Relaxed structures from a DFT study of these cases:
- an O vacancy with added 2 H near the interface of amorphous Al2O3 on amorphous InGa3Zn2O8
- an O vacancy near the interface of amorphous Al2O3 on amorphous InGa3Zn2O8

They can include metastable forms and reference structures, such as a clean host or a free molecule. Learned potentials proposed many of the starting structures, and made any amorphous part.

A periodic cell (Al52Ga30H2In10O157Zn20, charge +2), relaxed in r2SCAN:
271
Lattice="11 0 0 0 11 0 0 0 25.3497" pbc="T T T"
Ga 8.365 3.834 0.181
O 7.864 9.368 0.216
O 0.288 9.891 0.267
In 2.528 3.904 0.43
Zn 7.549 0.316 0.672
Zn 3.607 0.671 0.679
O 5.627 7.196 0.72
Ga 5.56 5.229 0.947
Ga 9.597 9.079 0.889
Ga 3.457 7.34 0.995
O 8.975 5.397 1.081
O 5.817 3.187 1.209
O 3.705 5.466 1.162
In 10.996 6.171 1.2
O 1.531 7.712 1.178
O 9.039 2.731 1.529
Zn 10.982 2.853 1.649
O 0.417 0.972 1.737
O 3.024 2.293 1.679
O 3.326 10.082 1.715
Zn 1.474 9.691 1.866
O 9.006 10.53 2.118
O 6.296 0.346 2.176
O 0.819 4.452 2.291
O 9.878 7.766 2.275
Ga 6.053 2.085 2.617
Zn 8.305 6.387 2.632
O 6.039 5.498 2.791
O 3.955 7.806 2.784
Ga 10.333 0.353 3.096
O 7.294 7.958 3.117
Zn 8.765 3.595 3.16
Ga 5.645 7.272 3.328
Ga 3.883 9.845 3.435
In 7.313 9.981 3.421
Ga 2.844 1.995 3.452
O 0.406 9.811 3.568
O 4.675 2.537 3.879
O 7.314 2.456 3.933
Zn 4.78 4.567 3.864
O 0.994 6.714 3.852
Ga 10.733 8.049 3.893
Ga 1.283 4.818 4.038
O 2.906 0.33 4.125
O 8.877 5.198 4.114
O 10.041 1.805 4.241
Zn 2.83 7.123 4.326
O 5.452 9.754 4.387
O 1.758 2.928 4.57
O 3.132 5.186 4.67
O 8.627 10.654 4.932
O 2.976 8.898 5.049
Zn 1.623 10.329 5.089
Ga 8.35 1.497 5.171
O 5.196 7.209 5.171
Ga 5.53 2.462 5.566
O 5.983 4.277 5.598
O 10.066 7.984 5.57
Zn 10.819 2.865 5.758
O 0.547 4.706 5.786
In 7.97 4.889 5.93
Ga 4.649 8.848 5.96
O 6.723 1.205 6.19
O 8.838 2.864 6.428
Zn 4.942 5.839 6.423
In 2.49 3.899 6.485
Zn 10.793 6.346 6.522
In 9.122 9.531 6.64
O 4.095 2.467 6.739
O 0.609 10.289 6.678
O 4.588 10.43 6.995
O 9.176 5.737 7.338
O 7.116 9.13 7.269
O 1.01 2.521 7.428
Ga 6.36 10.797 7.395
O 1.37 6.994 7.497
Zn 1.469 0.635 7.725
O 3.697 5.1 7.738
Ga 0.938 8.724 7.705
O 6.365 5.964 7.772
O 4.223 8.034 7.781
O 8.829 0.238 8.079
O 10.158 8.698 8.284
Ga 4.425 1.874 8.442
In 8.019 2.235 8.364
O 6.113 1.133 8.726
Zn 2.919 6.721 8.717
Ga 3.862 9.774 8.664
O 3.124 0.677 8.839
Zn 8.117 5.342 8.83
In 6.13 7.812 8.814
Ga 5.292 4.764 8.953
O 2.043 9.425 8.952
Ga 0.335 2.821 9.154
O 6.953 3.852 9.163
O 9.61 3.314 9.406
O 0.259 0.919 9.61
O 4.369 3.238 9.666
Ga 9.495 7.929 9.736
O 5.485 9.669 9.669
Ga 9.57 0.061 9.79
O 1.533 4.017 9.92
O 7.879 7.081 9.859
O 4.873 6.273 9.985
Zn 1.892 0.034 10.313
Zn 6.305 0.259 10.55
O 8.225 1.128 10.58
O 2.323 6.881 10.778
O 9.614 9.513 10.835
Ga 3.015 3.342 10.88
O 10.329 6.971 11.052
In 0.751 5.464 11.294
O 3 9.847 11.319
In 9.009 2.88 11.448
O 2.465 1.716 11.533
Ga 4.265 6.422 11.741
Zn 7.678 6.373 11.739
Ga 2.255 8.357 11.983
O 5.417 0.951 12.123
O 10.813 3.636 12.091
O 3.547 4.646 12.09
O 8.098 4.574 12.181
H 10.679 0.833 12.301
O 5.964 7.065 12.346
Ga 9.986 8.421 12.346
Zn 3.716 0.198 12.519
Ga 1.074 1.359 12.764
O 8.428 7.806 13.028
O 3.479 7.519 13.096
O 0.686 8.357 13.088
O 0.689 5.638 13.391
Ga 6.329 1.745 13.471
O 2.062 10.99 13.546
O 8.22 1.941 13.583
Ga 6.661 8.258 13.596
O 6.109 3.561 13.73
Zn 4.253 4.131 13.77
Al 0.092 4.045 13.878
Al 7.821 4.19 13.876
O 1.163 2.634 14.023
O 6.766 10.052 13.972
H 8.638 9.956 14.255
Al 0.743 7.067 14.377
O 9.568 10.155 14.529
O 9.47 4.025 14.644
O 7.458 5.673 14.824
Ga 9.251 1.049 14.931
Al 3.761 7.522 14.923
O 4.215 5.696 15.02
O 5.513 1.356 15.157
O 5.759 7.64 15.155
O 3.436 9.306 15.214
Al 2.084 10.463 15.202
O 3.29 3.409 15.448
O 2.114 6.824 15.377
O 10.326 7.311 15.362
Al 6.402 10.849 15.489
Al 5.853 5.828 15.706
Al 1.489 2.508 15.801
O 0.822 4.276 15.793
Al 2.543 5.108 15.84
Al 8.757 6.532 15.769
O 10.502 1.925 15.983
Al 9.972 9.005 16.047
O 0.673 9.688 16.018
O 7.964 0.4 16.121
O 2.307 0.971 16.063
O 8.277 8.256 16.128
Al 4.785 2.708 16.193
Al 9.822 3.616 16.442
O 5.817 4.147 16.517
O 5.733 9.779 16.653
Al 6.634 8.23 16.836
Al 4.085 9.32 16.909
O 8.115 2.897 17.017
O 9.014 5.214 16.957
O 4.085 7.591 17.061
O 6.731 6.39 17.231
Al 7.337 4.451 17.416
O 2.629 5.254 17.591
Al 7.95 1.276 17.668
O 4.347 1.961 17.688
O 2.881 10.222 17.664
O 1.594 2.593 17.762
Al 1.157 9.647 17.776
Al 2.719 1.05 17.932
Al 2.868 6.93 18.147
O 10.233 9.154 18.078
O 10.389 3.506 18.219
O 1.442 7.973 18.222
O 6.539 0.614 18.434
Al 1.279 4.334 18.394
O 9.42 0.88 18.541
O 0.928 0.238 18.579
Al 10.983 1.835 18.555
O 0.215 5.742 18.595
O 6.945 8.531 18.558
Al 9.554 5.077 18.987
Al 7.335 6.832 19.017
Al 10.832 7.439 18.987
O 7.588 4.8 19.131
O 9.086 6.879 19.117
Al 5.157 1.548 19.257
Al 9.544 10.297 19.358
O 4.706 9.358 19.551
Al 6.425 9.999 19.559
O 3.407 0.951 19.693
O 3.504 6.78 19.765
O 1.984 4.247 20.089
O 6.013 6.433 20.134
O 6.033 2.888 20.152
O 0.556 1.921 20.255
O 8.071 10.212 20.258
Al 1.081 0.17 20.478
Al 6.2 4.681 20.56
Al 4.934 7.839 20.561
O 2.169 9.741 20.593
O 5.694 0.437 20.685
O 9.885 4.7 20.692
O 0.272 7.483 20.699
Al 3.845 10.471 20.687
O 10.549 10.312 20.769
Al 3.028 5.497 20.857
Al 1.415 3.022 21.262
O 4.449 4.591 21.412
O 6.336 8.753 21.364
Al 6.644 1.773 21.504
Al 1.808 8.158 21.537
Al 0.147 5.809 21.578
O 8.328 2.344 21.93
O 3.691 8.21 21.858
Al 7.721 9.626 21.896
O 7.268 4.871 22.037
O 1.899 6.267 21.961
Al 8.94 4.184 22.123
O 1.085 0.426 22.277
O 2.781 2.437 22.272
O 0.542 4.002 22.394
O 3.971 10.903 22.509
Al 10.718 10.185 22.59
Al 4.214 3.382 22.683
O 9.185 9.055 22.715
O 7.192 0.139 22.842
O 9.868 5.996 22.805
O 5.701 2.443 22.859
O 0.912 8.841 23.035
Al 2.561 0.815 23.058
Al 6.655 5.762 23.444
O 5.092 6.406 23.409
Al 8.572 1.436 23.46
Al 9.332 7.464 23.538
Al 4.285 7.915 23.464
Al 5.456 10.821 23.512
O 10.032 0.484 23.88
O 9.339 3.657 23.894
O 7.653 7.123 24.008
Al 0.101 3.958 24.057
O 5.502 9.134 24.063
O 4.115 3.489 24.443
O 2.979 8.033 24.634
O 2.167 0.531 24.711
Al 5.757 2.589 24.774
O 6.702 4.58 24.819
Al 1.147 8.392 24.771
O 5.192 0.85 24.919
O 7.577 1.935 24.857
O 0.985 5.161 24.977
O 10.353 7.699 24.971
Al 6.656 8.198 25.042
O 0.598 2.591 25.062
Al 0.459 0.744 25.216

A periodic cell (Al52Ga30H2In10O157Zn20, charge +2), relaxed in r2SCAN:
271
Lattice="11 0 0 0 11 0 0 0 25.3497" pbc="T T T"
Ga 8.356 3.865 0.208
O 7.856 9.369 0.243
O 0.291 9.906 0.286
In 2.514 3.896 0.417
Zn 7.517 0.313 0.676
Zn 3.606 0.687 0.677
O 5.619 7.186 0.759
Ga 5.541 5.22 0.948
Ga 9.589 9.097 0.922
Ga 3.433 7.326 1.009
O 8.945 5.434 1.136
O 5.784 3.182 1.202
O 3.684 5.456 1.174
In 10.972 6.182 1.235
O 1.513 7.716 1.212
O 8.974 2.799 1.611
O 0.386 1.002 1.747
O 2.995 2.302 1.685
Zn 10.922 2.88 1.676
O 3.304 10.12 1.739
Zn 1.462 9.693 1.886
O 8.99 10.55 2.14
O 6.262 0.342 2.175
O 0.762 4.472 2.346
O 9.866 7.792 2.331
Ga 6.02 2.083 2.609
Zn 8.3 6.429 2.697
O 6.017 5.482 2.792
O 3.935 7.826 2.785
Ga 10.316 0.381 3.114
O 7.257 7.99 3.124
Zn 8.64 3.716 3.215
Ga 5.624 7.259 3.298
In 7.292 10.005 3.438
Ga 2.806 2.006 3.456
Ga 3.873 9.881 3.451
O 0.386 9.831 3.589
O 7.262 2.449 3.944
O 4.641 2.53 3.874
Zn 4.751 4.562 3.864
O 0.96 6.73 3.925
Ga 10.716 8.077 3.952
Ga 1.262 4.829 4.08
O 2.878 0.35 4.153
O 8.75 5.271 4.244
O 10.044 1.809 4.288
Zn 2.813 7.143 4.316
O 5.433 9.819 4.421
O 1.748 2.941 4.605
O 3.114 5.207 4.681
O 8.59 10.685 4.956
O 2.97 8.912 5.057
Zn 1.6 10.321 5.096
Ga 8.342 1.542 5.168
O 5.192 7.225 5.153
Ga 5.507 2.466 5.553
O 5.913 4.274 5.596
O 10.117 8.06 5.671
Zn 10.777 2.896 5.809
O 0.548 4.712 5.846
Ga 4.652 8.864 5.95
In 7.836 5.037 6.109
O 6.727 1.262 6.247
O 8.809 2.939 6.419
Zn 4.839 5.846 6.39
In 2.475 3.878 6.513
Zn 10.783 6.345 6.578
In 9.123 9.596 6.675
O 0.642 10.358 6.723
O 4.073 2.428 6.756
O 4.574 10.454 7.017
O 7.12 9.166 7.255
O 9.167 5.826 7.427
Ga 6.349 10.821 7.401
O 0.993 2.486 7.493
Zn 1.684 0.67 7.63
O 1.301 7.075 7.574
O 3.661 5.094 7.749
O 6.352 5.939 7.657
O 4.271 8.039 7.754
Ga 0.885 8.803 7.772
O 8.849 0.302 8.062
In 8.002 2.251 8.283
Ga 4.473 1.9 8.467
O 10.134 8.985 8.511
Zn 2.953 6.755 8.621
Ga 3.907 9.755 8.678
O 6.144 1.14 8.77
In 6.216 7.782 8.753
O 3.159 0.731 8.914
Ga 5.47 4.802 8.95
O 2.095 9.46 8.952
Ga 0.345 2.679 9.248
O 7.145 3.941 9.227
Zn 8.767 5.163 9.155
O 9.616 3.213 9.439
O 4.49 3.289 9.672
O 5.498 9.629 9.673
Ga 9.604 10.87 9.734
O 0.223 0.859 9.83
O 4.928 6.283 9.945
O 7.854 7.216 9.918
Ga 9.557 7.873 9.858
O 1.539 3.901 9.989
O 10.205 6.216 10.242
Zn 1.886 10.992 10.316
Zn 6.317 0.154 10.589
O 8.233 0.835 10.668
O 2.376 6.99 10.683
Ga 3.109 3.335 10.861
O 9.824 9.399 11.001
In 0.922 5.57 11.081
In 8.815 2.684 11.402
O 3.002 9.861 11.363
O 2.51 1.765 11.605
Zn 7.719 6.288 11.668
Ga 4.331 6.424 11.696
Ga 2.257 8.368 11.992
O 5.362 0.909 12.126
O 10.769 2.9 12.11
O 3.479 4.707 12.053
O 8.273 4.519 12.182
O 6.006 6.923 12.367
Zn 3.613 0.247 12.53
Ga 1.048 1.605 12.803
Ga 9.857 8.844 12.773
O 8.465 7.678 12.949
O 3.502 7.492 13.041
O 0.621 8.178 12.968
O 0.457 5.486 13.129
Ga 6.188 1.846 13.421
O 1.785 0.034 13.453
H 10.37 0.915 13.529
O 8.05 2.12 13.566
O 5.993 3.662 13.613
Al 10.924 3.9 13.614
Ga 6.718 8.146 13.565
Al 7.811 4.09 13.849
Zn 4.127 4.183 13.771
O 6.899 9.953 13.923
O 1.249 2.858 14.11
Al 0.642 6.869 14.222
H 8.516 9.83 14.297
O 9.522 9.793 14.382
O 9.511 3.948 14.647
Ga 9.404 1.212 14.782
O 7.48 5.594 14.795
Al 3.706 7.482 14.876
O 5.553 1.346 15.129
O 4.213 5.693 15.052
O 5.774 7.601 15.113
O 3.334 9.326 15.057
Al 1.962 10.492 15.118
O 2.05 6.689 15.183
O 10.323 7.201 15.311
Al 6.519 10.852 15.384
O 3.305 3.416 15.499
Al 5.874 5.775 15.666
Al 8.748 6.464 15.753
O 8.135 0.396 15.95
Al 1.475 2.529 15.887
Al 2.554 5.096 15.907
O 2.3 0.962 16.005
Al 9.981 8.892 16.047
O 0.626 9.68 15.999
O 10.585 1.953 16.067
O 8.286 8.182 16.124
Al 4.803 2.686 16.183
O 0.855 4.288 16.161
Al 9.93 3.642 16.484
O 5.863 4.096 16.476
O 5.747 9.789 16.511
Al 4.067 9.387 16.701
Al 6.608 8.202 16.765
O 4.009 7.66 16.929
O 8.168 2.867 16.981
O 9.024 5.187 16.953
O 6.711 6.363 17.196
Al 7.369 4.396 17.402
Al 8.047 1.23 17.56
O 2.707 5.319 17.636
O 2.915 10.206 17.62
O 4.378 1.918 17.662
O 1.641 2.538 17.821
Al 1.173 9.638 17.756
Al 2.747 1.022 17.942
O 10.235 9.11 18.066
Al 2.921 6.996 18.162
O 1.451 7.971 18.206
O 6.602 0.593 18.321
O 10.389 3.485 18.288
Al 1.266 4.355 18.29
O 9.443 0.822 18.534
O 6.913 8.533 18.477
O 0.955 0.202 18.59
Al 0.005 1.813 18.569
O 0.196 5.748 18.585
Al 9.553 5.069 19.017
Al 7.327 6.834 18.969
Al 10.834 7.431 18.984
O 7.596 4.785 19.111
O 9.072 6.878 19.114
Al 5.205 1.543 19.226
Al 6.451 10.048 19.426
Al 9.542 10.242 19.36
O 4.786 9.348 19.635
O 3.475 0.919 19.676
O 3.531 6.827 19.782
O 1.957 4.261 20.049
O 6.043 2.902 20.125
O 6.026 6.436 20.103
O 8.051 10.077 20.233
O 0.563 1.885 20.276
Al 1.071 0.14 20.495
Al 6.208 4.694 20.544
O 5.801 0.452 20.624
Al 4.98 7.835 20.643
O 2.182 9.728 20.59
O 9.871 4.715 20.723
O 0.278 7.488 20.694
Al 3.854 10.451 20.691
Al 3.018 5.497 20.81
O 10.532 10.297 20.78
Al 1.404 3.045 21.235
O 4.447 4.603 21.385
Al 6.653 1.806 21.488
Al 1.818 8.146 21.549
Al 0.147 5.819 21.584
O 6.336 8.607 21.582
O 1.907 6.258 21.944
O 3.683 8.217 21.897
Al 7.702 9.573 21.904
O 8.332 2.343 21.962
O 7.26 4.88 22.04
O 2.775 2.44 22.241
Al 8.932 4.192 22.153
O 1.098 0.38 22.291
O 0.542 4.001 22.404
O 4.004 10.928 22.489
Al 10.715 10.165 22.607
Al 4.205 3.394 22.662
O 9.184 9.053 22.737
O 5.701 2.461 22.842
O 9.891 6.025 22.826
O 7.194 0.107 22.853
Al 2.571 0.824 23.046
O 0.902 8.815 23.052
Al 8.541 1.374 23.463
Al 6.648 5.77 23.452
O 5.073 6.39 23.457
Al 4.283 7.912 23.497
Al 5.463 10.8 23.529
Al 9.325 7.471 23.57
O 10.032 0.479 23.887
O 9.327 3.73 23.93
Al 0.09 3.989 24.067
O 7.651 7.112 24.053
O 5.462 9.139 24.15
O 4.101 3.488 24.425
O 2.167 0.572 24.706
O 2.961 8.021 24.658
Al 5.756 2.601 24.76
O 6.69 4.571 24.825
Al 1.133 8.388 24.793
O 5.191 0.862 24.91
O 7.585 1.929 24.865
O 0.974 5.18 25.007
O 10.336 7.714 25.014
O 0.567 2.616 25.085
Al 6.647 8.192 25.079
Al 0.455 0.765 25.224

A periodic cell (Al52Ga30H2In10O157Zn20, charge +2), relaxed in r2SCAN:
271
Lattice="11 0 0 0 11 0 0 0 25.3497" pbc="T T T"
O 7.865 9.36 0.219
Ga 8.326 3.907 0.286
O 0.298 9.906 0.298
In 2.527 3.886 0.433
Zn 7.546 0.301 0.65
Zn 3.628 0.657 0.714
O 5.578 7.172 0.656
Ga 9.593 9.091 0.93
Ga 5.537 5.219 0.954
Ga 3.454 7.332 1.02
O 8.966 5.474 1.105
O 5.838 3.189 1.195
O 3.684 5.452 1.172
O 1.532 7.727 1.217
In 0.006 6.192 1.266
O 8.994 2.819 1.625
O 3.027 2.283 1.678
Zn 10.938 2.871 1.72
O 3.318 10.063 1.724
O 0.392 0.996 1.788
Zn 1.462 9.695 1.919
O 6.277 0.344 2.146
O 8.999 10.556 2.116
O 0.8 4.466 2.325
O 9.87 7.79 2.324
Ga 6.04 2.08 2.61
Zn 8.306 6.395 2.725
O 6.023 5.504 2.782
O 3.961 7.796 2.795
O 7.261 7.992 3.049
Ga 10.295 0.371 3.158
Zn 8.701 3.636 3.308
Ga 5.645 7.27 3.362
Ga 3.882 9.848 3.447
In 7.301 10.007 3.422
Ga 2.833 2.004 3.456
O 0.387 9.829 3.603
O 4.658 2.535 3.859
Zn 4.778 4.57 3.883
O 0.962 6.724 3.868
Ga 10.717 8.072 3.95
O 7.266 2.422 3.957
O 2.888 0.332 4.114
Ga 1.283 4.821 4.07
O 10.006 1.861 4.271
O 8.735 5.243 4.264
Zn 2.803 7.141 4.326
O 5.454 9.772 4.388
O 1.762 2.948 4.572
O 3.124 5.218 4.676
O 8.657 10.677 4.905
O 2.996 8.906 5.045
Zn 1.636 10.33 5.114
Ga 8.321 1.512 5.218
O 5.234 7.215 5.191
Ga 5.517 2.449 5.55
O 5.908 4.269 5.599
O 10.049 8.001 5.628
Zn 10.729 2.918 5.828
O 0.531 4.71 5.809
Ga 4.681 8.859 5.968
In 7.808 5.026 6.148
O 6.694 1.188 6.201
Zn 4.803 5.847 6.418
O 8.773 2.906 6.466
In 2.463 3.869 6.507
Zn 10.756 6.327 6.567
O 4.067 2.438 6.72
In 9.088 9.543 6.651
O 0.589 10.305 6.676
O 4.573 10.449 6.994
O 7.068 9.132 7.182
O 0.975 2.49 7.416
O 9.154 5.818 7.443
Ga 6.346 10.805 7.446
O 1.31 7.052 7.494
Zn 1.524 0.624 7.694
O 6.319 5.952 7.674
Ga 0.869 8.764 7.747
O 3.63 5.09 7.754
O 4.224 8.032 7.77
O 8.765 0.242 8.031
Ga 4.432 1.904 8.43
In 8.001 2.236 8.387
O 10.117 8.922 8.458
Ga 3.867 9.772 8.649
Zn 2.876 6.707 8.688
In 6.163 7.804 8.747
O 6.115 1.175 8.75
O 3.127 0.719 8.853
O 2.053 9.454 8.928
Ga 5.447 4.806 8.967
Ga 0.367 2.712 9.18
O 7.134 3.973 9.2
Zn 8.758 5.136 9.167
O 9.646 3.234 9.436
O 0.258 0.839 9.588
O 5.502 9.711 9.609
O 4.483 3.275 9.654
Ga 9.597 10.912 9.691
Ga 9.513 7.901 9.849
O 1.598 3.893 9.895
O 4.875 6.293 9.968
O 7.777 7.366 9.956
Zn 1.904 0.013 10.308
O 10.049 6.221 10.322
Zn 6.292 0.246 10.59
O 8.25 0.989 10.551
O 2.156 6.85 10.657
Ga 3.103 3.304 10.856
O 9.788 9.467 10.943
In 0.7 5.353 11.15
O 2.988 9.809 11.316
O 2.517 1.691 11.535
In 8.962 2.72 11.499
Zn 7.776 6.35 11.632
Ga 4.364 6.348 11.739
Ga 2.195 8.29 11.857
O 10.818 3.434 12.025
O 8.119 4.52 12.139
O 3.602 4.612 12.078
O 5.402 0.941 12.19
H 10.717 0.75 12.274
O 6.031 6.813 12.449
Zn 3.701 0.145 12.53
Ga 1.085 1.364 12.721
Ga 9.851 9.035 12.751
O 0.599 8.276 12.935
O 3.48 7.488 12.967
O 8.483 7.809 12.961
O 0.604 5.546 13.243
O 8.229 1.708 13.508
O 2.026 10.97 13.549
Ga 6.339 1.621 13.595
Ga 6.71 8.117 13.568
O 6.167 3.483 13.771
Al 0.043 3.959 13.757
Zn 4.326 4.11 13.755
Al 7.793 4.267 13.839
O 6.709 9.97 13.767
H 7.66 10.149 13.8
O 1.168 2.615 14.013
Al 0.671 6.989 14.193
O 9.668 10.123 14.294
O 9.439 3.978 14.554
Ga 9.308 0.944 14.838
O 7.449 5.71 14.83
Al 3.695 7.48 14.79
O 4.216 5.7 14.973
O 2.05 6.757 15.209
O 10.296 7.322 15.217
O 5.756 7.676 15.155
O 3.341 9.229 15.171
Al 2.032 10.447 15.204
O 5.524 1.442 15.315
O 3.251 3.435 15.436
Al 5.819 5.887 15.724
Al 1.45 2.474 15.791
O 0.75 4.249 15.786
Al 2.482 5.099 15.797
Al 8.756 6.573 15.764
Al 9.955 9.039 15.774
O 10.499 1.891 15.943
O 2.291 0.95 16.068
O 8.313 8.315 16.109
O 0.604 9.705 16.062
O 8.11 0.353 16.16
Al 4.726 2.82 16.251
Al 6.336 0.311 16.373
Al 9.902 3.668 16.357
O 5.798 4.218 16.558
O 5.66 9.78 16.671
Al 6.659 8.289 16.797
Al 4.016 9.236 16.831
O 8.199 2.987 16.867
O 9.084 5.265 16.914
O 4.065 7.521 17.045
O 6.796 6.434 17.195
Al 7.389 4.497 17.344
Al 8.206 1.436 17.617
O 2.588 5.244 17.551
O 2.867 10.175 17.642
O 4.263 2.01 17.708
O 1.579 2.589 17.763
Al 1.109 9.62 17.829
Al 2.692 1.015 17.939
O 6.556 0.99 18.026
O 10.387 3.509 18.209
Al 2.863 6.895 18.16
O 1.454 7.94 18.227
O 10.305 9.153 18.302
Al 1.268 4.332 18.404
O 6.937 8.523 18.543
O 0.963 0.251 18.611
Al 0.032 1.858 18.6
O 0.225 5.748 18.649
O 9.467 0.919 18.657
Al 9.563 5.078 18.984
Al 7.333 6.811 18.991
Al 10.822 7.461 19.029
O 7.608 4.771 19.078
O 9.075 6.864 19.13
Al 5.184 1.574 19.214
Al 9.553 10.3 19.446
O 4.668 9.228 19.622
O 3.437 0.904 19.684
O 3.489 6.71 19.784
Al 6.399 9.716 19.788
O 1.974 4.214 20.101
O 6.011 6.385 20.106
O 6.069 2.842 20.186
O 0.568 1.922 20.297
O 8.064 10.144 20.284
O 5.819 0.378 20.447
Al 1.065 0.171 20.523
Al 6.213 4.633 20.552
Al 4.871 7.713 20.62
O 2.117 9.709 20.597
Al 3.788 10.409 20.644
O 9.884 4.709 20.697
O 0.237 7.48 20.757
Al 3.006 5.446 20.88
O 10.515 10.385 20.876
Al 1.418 3.014 21.305
O 4.454 4.559 21.393
O 6.372 8.677 21.36
Al 6.703 1.658 21.538
Al 0.128 5.803 21.594
Al 1.772 8.144 21.584
O 3.651 8.185 21.894
O 8.372 2.352 21.959
O 7.278 4.87 22.031
O 1.879 6.232 21.977
Al 7.739 9.613 21.965
Al 8.947 4.202 22.119
O 1.128 0.427 22.312
O 2.796 2.446 22.295
O 0.508 3.975 22.425
O 4.007 10.915 22.437
O 7.064 0.106 22.743
Al 4.25 3.368 22.682
Al 10.727 10.226 22.669
O 5.723 2.418 22.847
O 9.197 9.069 22.794
O 9.853 5.954 22.857
Al 2.607 0.818 23.072
O 0.907 8.85 23.079
O 5.093 6.393 23.31
Al 6.659 5.766 23.434
Al 4.269 7.883 23.496
Al 5.441 10.798 23.511
Al 8.798 1.752 23.587
Al 9.341 7.455 23.584
O 10.085 0.561 23.939
O 9.342 3.585 23.945
O 7.645 7.132 24.001
Al 0.112 3.986 24.102
O 5.489 9.112 24.059
O 4.143 3.496 24.441
O 2.196 0.549 24.727
O 2.966 8.006 24.655
Al 5.772 2.565 24.764
O 6.718 4.602 24.819
Al 1.145 8.396 24.816
O 5.176 0.838 24.904
O 7.586 1.927 24.875
O 0.983 5.193 25.009
O 10.358 7.704 25.012
O 0.615 2.622 25.117
Al 6.652 8.196 25.056
Al 0.5 0.766 25.28
